Triclinic AlGa3S2Se4 from first principles

AlGa3S2Se4 was modelled from Ga2SSe2 (Imm2; itself a constructed crystal) by replacing 25% of the Ga by Al in an ordered pattern.

Method
r2SCAN: meta-GGA DFT (VASP), gave the structure
HSE06: hybrid DFT (VASP), at the r2SCAN geometry
PBEsol: plane-wave DFT (GPAW), relaxed for itself

Computing times, on virtual CPUs of a shared Intel Xeon server
Method | k-points | One run
r2SCAN (VASP) | 5×5×4 | not given
PBEsol (GPAW) | 5×5×4 | 2 min on 2 CPUs
HSE06 (VASP) | 3×3×3 | not given
One run is the wall time to compute the 10-atom cell from scratch, at fixed geometry with those k-points, plus any analysis of its bands, orbitals and charges, which differs between methods.

The formation energy's elemental references include the S8 molecule.

Structure
Triclinic, P1 (No. 1), with a = 6.623 Å, b = 6.624 Å, c = 6.753 Å, α = 100.5°, β = 100.5°, γ = 118.7°
S (0.118, 0.117, 0.883), (0.614, 0.617, 0.385)
Al (0.342, 0.656, 0.501)
Ga (0.844, 0.157, 0.000), (0.156, 0.842, 0.000), (0.656, 0.343, 0.501)
Se (0.273, 0.950, 0.388), (0.770, 0.452, 0.889), (0.452, 0.772, 0.885), (0.954, 0.274, 0.389)

Properties
Band gap (eV): r2SCAN gives 1.98, HSE06 gives 2.60, PBEsol gives 1.32
Formation energy (eV/atom): r2SCAN gives −0.821, PBEsol gives −0.663
Volume per atom (Å³): r2SCAN gives 24.28, PBEsol gives 23.65
Bulk modulus (GPa): r2SCAN gives 34, PBEsol gives 32
Harmonic-mean electron mass (m_e): r2SCAN gives 0.219, PBEsol gives 0.167
Harmonic-mean hole mass (m_e): r2SCAN gives 1.15, PBEsol gives 1.04

In r2SCAN the gap is indirect; the valence edge is mainly S p; the conduction edge is mainly Ga s and Se s.

Stability
At 0 K, PBEsol finds no imaginary vibration at the zone centre.